Relaxed structures: R-3 CaSnO3(0001) on P63/mmc GaSe(0001)

3 cells of CaSnO3(0001) on 7 of GaSe(0001), with [1-100] along [5-4-10]; the film is strained by +4.3% and +4.3% in the plane and −3.4% along its normal. The learned potential PET-MAD placed the film on the substrate, for up to three pairs of terminations. DFT then relaxed up to 6 Å on each side of the interface, with the rest of the substrate held and the rest of the film rigid, and the same atoms of each slab alone.

The interface (24 Ca, 42 Ga, 72 O, 42 Se and 24 Sn atoms), relaxed in r2SCAN+rVV10:
204
Lattice="-1.8787 9.7623 0 -7.515 -6.5082 0 0 0 56" pbc="T T F"
Se -7.516 -4.335 7.205
Se -5.637 -1.081 7.205
Se -1.88 -1.081 7.205
Se -7.516 2.173 7.205
Se -3.759 2.173 7.205
Se -5.637 5.427 7.205
Se -1.88 5.427 7.205
Ga -7.517 -2.167 8.368
Ga -3.76 -2.167 8.368
Ga -5.638 1.087 8.368
Ga -1.881 1.087 8.368
Ga -7.517 4.341 8.368
Ga -3.76 4.341 8.368
Ga -1.881 7.596 8.368
Ga -7.514 -2.17 10.809
Ga -3.756 -2.17 10.809
Ga -5.635 1.085 10.809
Ga -1.878 1.085 10.809
Ga -7.514 4.339 10.809
Ga -3.756 4.339 10.809
Ga -1.878 7.593 10.809
Se -7.515 -4.339 11.97
Se -5.636 -1.085 11.97
Se -1.879 -1.085 11.97
Se -7.515 2.169 11.97
Se -3.758 2.169 11.97
Se -5.636 5.423 11.97
Se -1.879 5.423 11.97
Se -7.515 -2.169 15.23
Se -3.758 -2.169 15.23
Se -5.636 1.085 15.23
Se -1.879 1.085 15.23
Se -7.515 4.339 15.23
Se -3.757 4.339 15.23
Se -1.879 7.593 15.23
Ga -7.515 -4.339 16.389
Ga -5.636 -1.085 16.389
Ga -1.879 -1.085 16.389
Ga -7.515 2.169 16.389
Ga -3.758 2.169 16.389
Ga -5.636 5.423 16.389
Ga -1.879 5.423 16.389
Ga -7.515 -4.339 18.823
Ga -5.636 -1.085 18.823
Ga -1.879 -1.085 18.823
Ga -7.515 2.169 18.823
Ga -3.758 2.169 18.823
Ga -5.636 5.423 18.823
Ga -1.879 5.423 18.823
Se -7.515 -2.169 19.982
Se -3.758 -2.169 19.982
Se -5.636 1.085 19.982
Se -1.879 1.085 19.982
Se -7.515 4.339 19.982
Se -3.757 4.339 19.982
Se -1.879 7.593 19.982
Se -7.515 -4.339 23.242
Se -5.636 -1.085 23.242
Se -1.879 -1.085 23.242
Se -7.515 2.169 23.242
Se -3.758 2.169 23.242
Se -5.636 5.423 23.242
Se -1.879 5.423 23.242
Ga -7.519 -2.174 24.405
Ga -3.754 -2.168 24.406
Ga -5.64 1.092 24.408
Ga -1.88 1.086 24.4
Ga -7.515 4.337 24.4
Ga -3.756 4.337 24.379
Ga -1.879 7.596 24.405
Ga -1.881 1.088 26.83
Ga -7.53 4.309 26.831
Ga -3.752 4.329 26.793
Ga -1.88 7.614 26.839
Ga -7.543 -2.172 26.85
Ga -3.732 -2.17 26.851
Ga -5.64 1.128 26.852
Se -7.512 -4.35 28.001
Se -5.64 -1.077 27.962
Se -1.874 -1.068 28.017
Se -7.529 2.174 28.037
Se -3.745 2.182 28.009
Se -5.635 5.405 27.971
Se -1.9 5.435 27.993
Ca -0.184 0.257 30.717
Ca -3.94 4.594 30.668
Ca -5.799 -0.84 31.089
O -6.582 -2.916 31.203
O -3.614 -0.446 31.193
O -7.232 0.858 31.208
O -1.568 1.917 31.23
O -7.443 3.878 31.224
O -2.791 7.982 31.235
O -4.682 2.595 31.263
O -1.845 4.945 31.287
O -5.294 6.24 31.267
Sn -5.191 -4.092 32.18
Sn -3.303 1.342 32.182
Sn -1.433 6.763 32.191
Sn -2.666 -1.906 32.414
Sn -6.454 2.429 32.41
Sn -0.806 3.492 32.419
O -4.51 -2.445 33.39
O -7.876 -1.157 33.409
O -5.063 1.113 33.394
O -6.912 -4.245 33.463
O -2.31 -0.076 33.463
O -8.215 1.826 33.464
O -2.579 2.888 33.48
O -6.087 4.269 33.471
O -3.142 6.625 33.483
Ca -5.816 -0.828 34.43
Ca -0.178 0.252 34.365
Ca -3.934 4.594 34.351
Ca -5.197 -4.095 35.273
Ca -3.297 1.338 35.275
Ca -1.437 6.773 35.279
O -6.533 -2.37 36.155
O -4.124 -0.683 36.155
O -6.787 0.563 36.15
O -1.151 1.648 36.15
O -4.655 3.054 36.155
O -7.881 3.656 36.155
O -2.245 4.741 36.155
O -4.908 5.987 36.15
O -2.776 8.477 36.155
Sn -2.684 -1.915 37.063
Sn -6.442 2.424 37.063
Sn -0.806 3.509 37.063
Sn -5.816 -0.829 37.496
Sn -0.18 0.255 37.496
Sn -3.937 4.594 37.496
O -7.349 -4.393 38.406
O -4.377 -2.058 38.406
O -7.599 -1.462 38.406
O -1.962 -0.377 38.406
O -5.47 1.03 38.406
O -8.134 2.28 38.406
O -2.498 3.365 38.406
O -5.72 3.962 38.406
O -3.591 6.454 38.406
Ca -5.189 -4.084 39.264
Ca -3.311 1.339 39.264
Ca -1.432 6.762 39.264
Ca -2.685 -1.915 40.205
Ca -6.442 2.424 40.205
Ca -0.806 3.509 40.205
O -6.161 -2.691 41.061
O -4.028 -0.2 41.066
O -7.255 0.402 41.066
O -1.619 1.486 41.066
O -4.282 2.733 41.061
O -7.786 4.139 41.066
O -2.15 5.223 41.066
O -5.376 5.825 41.066
O -2.403 8.156 41.061
Sn -5.816 -0.83 41.974
Sn -0.179 0.255 41.974
Sn -3.937 4.593 41.974
Sn -5.19 -4.083 42.407
Sn -3.311 1.34 42.407
Sn -1.432 6.764 42.407
O -6.972 -4.716 43.317
O -4.843 -2.224 43.317
O -7.508 -0.974 43.317
O -1.872 0.111 43.317
O -5.094 0.708 43.317
O -8.601 2.115 43.317
O -2.965 3.2 43.317
O -5.629 4.45 43.317
O -3.215 6.131 43.317
Ca -2.684 -1.915 44.175
Ca -6.442 2.424 44.175
Ca -0.806 3.508 44.175
Ca -5.814 -0.831 45.095
Ca -0.178 0.253 45.095
Ca -3.936 4.592 45.095
O -6.595 -2.84 46.004
O -3.682 -0.502 46
O -7.162 0.849 46.004
O -1.526 1.934 46.004
O -4.716 2.584 46.004
O -7.439 3.837 46
O -1.803 4.922 46
O -5.283 6.273 46.004
O -2.837 8.007 46.004
Sn -5.187 -4.085 47.034
Sn -3.308 1.339 47.034
Sn -1.429 6.762 47.034
Sn -2.684 -1.915 47.265
Sn -6.441 2.423 47.265
Sn -0.805 3.508 47.265
O -6.949 -4.227 48.221
O -4.432 -2.488 48.223
O -7.94 -1.2 48.222
O -2.304 -0.115 48.222
O -5.07 1.197 48.221
O -8.189 1.851 48.223
O -2.553 2.936 48.223
O -6.061 4.224 48.222
O -3.191 6.62 48.221
Ca -5.813 -0.829 48.705
Ca -0.176 0.256 48.705
Ca -3.934 4.594 48.705

The strained slab of R-3 CaSnO3(0001) alone (24 Ca, 72 O and 24 Sn atoms), relaxed in r2SCAN+rVV10:
120
Lattice="-1.8787 9.7623 0 -7.515 -6.5082 0 0 0 32" pbc="T T F"
Ca -5.816 -0.824 7.077
Ca -0.18 0.261 7.077
Ca -3.937 4.599 7.077
O -6.564 -2.859 7.499
O -3.68 -0.454 7.5
O -7.205 0.84 7.499
O -1.569 1.925 7.499
O -4.686 2.564 7.499
O -7.438 3.885 7.5
O -1.801 4.97 7.5
O -5.327 6.264 7.499
O -2.807 7.988 7.499
Sn -5.191 -4.078 8.46
Sn -3.312 1.345 8.46
Sn -1.433 6.769 8.46
Sn -2.685 -1.909 8.686
Sn -6.443 2.43 8.686
Sn -0.807 3.514 8.686
O -6.919 -4.245 9.719
O -4.47 -2.498 9.719
O -7.94 -1.153 9.72
O -2.304 -0.069 9.72
O -5.04 1.179 9.719
O -8.228 1.841 9.719
O -2.592 2.925 9.719
O -6.061 4.27 9.72
O -3.162 6.602 9.719
Ca -5.817 -0.825 10.652
Ca -0.181 0.26 10.652
Ca -3.938 4.599 10.652
Ca -5.191 -4.079 11.554
Ca -3.313 1.345 11.554
Ca -1.434 6.768 11.554
O -6.536 -2.364 12.422
O -4.126 -0.678 12.422
O -6.789 0.568 12.417
O -1.153 1.653 12.417
O -4.657 3.059 12.422
O -7.884 3.661 12.422
O -2.247 4.746 12.422
O -4.91 5.992 12.417
O -2.778 8.483 12.422
Sn -2.687 -1.909 13.33
Sn -6.444 2.429 13.33
Sn -0.808 3.514 13.33
Sn -5.818 -0.824 13.763
Sn -0.182 0.261 13.763
Sn -3.94 4.599 13.763
O -7.351 -4.388 14.673
O -4.379 -2.053 14.673
O -7.601 -1.457 14.673
O -1.965 -0.372 14.673
O -5.472 1.036 14.673
O -8.136 2.286 14.673
O -2.5 3.37 14.673
O -5.722 3.967 14.673
O -3.593 6.459 14.673
Ca -5.192 -4.079 15.531
Ca -3.313 1.344 15.531
Ca -1.434 6.768 15.531
Ca -2.687 -1.909 16.472
Ca -6.445 2.429 16.472
Ca -0.808 3.514 16.472
O -6.163 -2.686 17.328
O -4.031 -0.195 17.333
O -7.257 0.407 17.333
O -1.621 1.492 17.333
O -4.284 2.738 17.328
O -7.788 4.144 17.333
O -2.152 5.229 17.333
O -5.379 5.83 17.333
O -2.405 8.161 17.328
Sn -5.818 -0.825 18.241
Sn -0.182 0.26 18.241
Sn -3.939 4.599 18.241
Sn -5.192 -4.078 18.674
Sn -3.313 1.345 18.674
Sn -1.435 6.769 18.674
O -6.975 -4.711 19.584
O -4.846 -2.218 19.584
O -7.51 -0.968 19.584
O -1.874 0.116 19.584
O -5.096 0.713 19.584
O -8.603 2.12 19.584
O -2.967 3.205 19.584
O -5.631 4.455 19.584
O -3.217 6.136 19.584
Ca -2.687 -1.91 20.442
Ca -6.444 2.429 20.442
Ca -0.808 3.514 20.442
Ca -5.817 -0.826 21.362
Ca -0.18 0.259 21.362
Ca -3.938 4.597 21.362
O -6.597 -2.835 22.271
O -3.684 -0.497 22.267
O -7.164 0.854 22.271
O -1.528 1.939 22.271
O -4.719 2.589 22.271
O -7.442 3.842 22.267
O -1.805 4.927 22.267
O -5.285 6.278 22.271
O -2.84 8.012 22.271
Sn -5.189 -4.08 23.301
Sn -3.311 1.344 23.301
Sn -1.432 6.767 23.301
Sn -2.686 -1.91 23.532
Sn -6.443 2.429 23.532
Sn -0.807 3.513 23.532
O -6.951 -4.221 24.488
O -4.434 -2.482 24.49
O -7.942 -1.195 24.489
O -2.306 -0.11 24.489
O -5.073 1.202 24.488
O -8.192 1.856 24.49
O -2.555 2.941 24.49
O -6.064 4.229 24.489
O -3.194 6.626 24.488
Ca -5.815 -0.824 24.972
Ca -0.179 0.261 24.972
Ca -3.936 4.599 24.972
